Relaxed structures: Pd(001) on HfSiO4(101) (zircon structure)

The metal film is strained to fit the substrate, and the learned potential PET-MAD placed it. DFT then relaxed the substrate's upper half and the film's two nearest planes, with the rest of the film rigid.

The strained film alone (32 Pd atoms), relaxed in r2SCAN+rVV10:
32
Lattice="5.5184 0 0 2.2955 10.5557 0 0 0 26.5142" pbc="T T F"
Pd 0.494 1.334 14.736
Pd 3.258 1.338 14.725
Pd 1.756 3.834 14.993
Pd 4.516 3.842 14.993
Pd 1.564 6.613 14.999
Pd 4.322 6.63 15.001
Pd 4.208 9.407 15.003
Pd 6.967 9.403 14.996
Pd 0.503 0.025 17.039
Pd 3.263 0.029 17.032
Pd 3.154 2.654 17.028
Pd 5.911 2.652 17.03
Pd 3.042 5.287 16.966
Pd 5.8 5.287 16.966
Pd 2.91 7.943 16.966
Pd 5.671 7.946 16.969
Pd 1.834 1.338 18.995
Pd 4.594 1.338 18.995
Pd 1.718 3.976 18.995
Pd 4.478 3.976 18.995
Pd 1.602 6.615 18.995
Pd 4.362 6.615 18.995
Pd 4.246 9.254 18.995
Pd 7.005 9.254 18.995
Pd 0.513 0.018 20.941
Pd 3.272 0.018 20.941
Pd 3.156 2.657 20.941
Pd 5.915 2.657 20.941
Pd 3.04 5.296 20.941
Pd 5.799 5.296 20.941
Pd 2.924 7.935 20.941
Pd 5.683 7.935 20.941

The substrate's slab alone (8 Hf, 32 O and 8 Si atoms), relaxed in r2SCAN+rVV10:
48
Lattice="5.5184 0 0 2.2955 10.5557 0 0 0 26.5142" pbc="T T F"
O 4.933 0.012 5.5
O 1.772 3.197 5.501
O 3.321 5.29 5.5
O 5.679 8.475 5.501
Hf 0.787 1.461 5.626
Hf 4.694 6.739 5.626
O 4.683 2.662 5.895
O 3.071 7.94 5.895
Si 2.073 4.594 6.246
Si 5.98 9.872 6.246
O 2.343 0.309 6.289
O 6.25 5.587 6.289
Si 4.738 2.62 7.476
Si 3.127 7.898 7.476
O 0.556 1.631 7.64
O 4.463 6.909 7.64
O 2.191 4.507 7.919
O 6.098 9.785 7.919
O 3.47 2.039 8.279
O 4.924 4.003 8.279
O 1.858 7.317 8.279
O 3.313 9.281 8.279
Hf 2.064 0.515 8.593
Hf 5.971 5.793 8.593
Hf 3.125 3.814 9.654
Hf 7.032 9.092 9.654
O 0.3 0.299 9.977
O 1.755 2.265 9.977
O 4.207 5.577 9.977
O 5.662 7.543 9.977
O 1.421 5.075 10.364
O 5.328 10.353 10.364
O 4.656 2.681 10.62
O 3.045 7.959 10.62
Si 0.476 1.691 10.771
Si 4.382 6.969 10.771
O 2.875 3.998 11.986
Si 1.54 4.987 12.047
O 6.782 9.276 11.986
Si 5.446 10.265 12.047
O 0.538 1.644 12.353
O 4.445 6.921 12.353
Hf 4.435 2.844 12.629
Hf 2.824 8.122 12.629
O 3.449 1.109 12.782
O 5.806 4.293 12.782
O 1.838 6.387 12.782
O 4.194 9.571 12.782

The strained film alone (32 Pd atoms), relaxed in r2SCAN+rVV10:
32
Lattice="5.5184 0 0 2.2955 10.5557 0 0 0 26.5142" pbc="T T F"
Pd 1.261 1.115 14.942
Pd 4.02 1.115 14.942
Pd 1.145 3.754 14.942
Pd 3.904 3.754 14.942
Pd 3.788 6.393 14.942
Pd 6.547 6.393 14.942
Pd 3.672 9.032 14.942
Pd 6.431 9.032 14.942
Pd 2.583 2.435 16.927
Pd 5.342 2.435 16.927
Pd 2.467 5.074 16.927
Pd 5.226 5.074 16.927
Pd 2.351 7.713 16.927
Pd 5.11 7.713 16.927
Pd 4.994 10.352 16.927
Pd 7.753 10.352 16.927
Pd 1.262 1.117 18.919
Pd 4.021 1.117 18.919
Pd 1.146 3.756 18.919
Pd 3.906 3.756 18.919
Pd 3.79 6.395 18.919
Pd 6.549 6.395 18.919
Pd 3.674 9.034 18.919
Pd 6.433 9.034 18.919
Pd 2.584 2.437 20.865
Pd 5.343 2.437 20.865
Pd 2.468 5.076 20.865
Pd 5.227 5.076 20.865
Pd 2.352 7.714 20.865
Pd 5.111 7.714 20.865
Pd 4.995 10.353 20.865
Pd 7.755 10.353 20.865
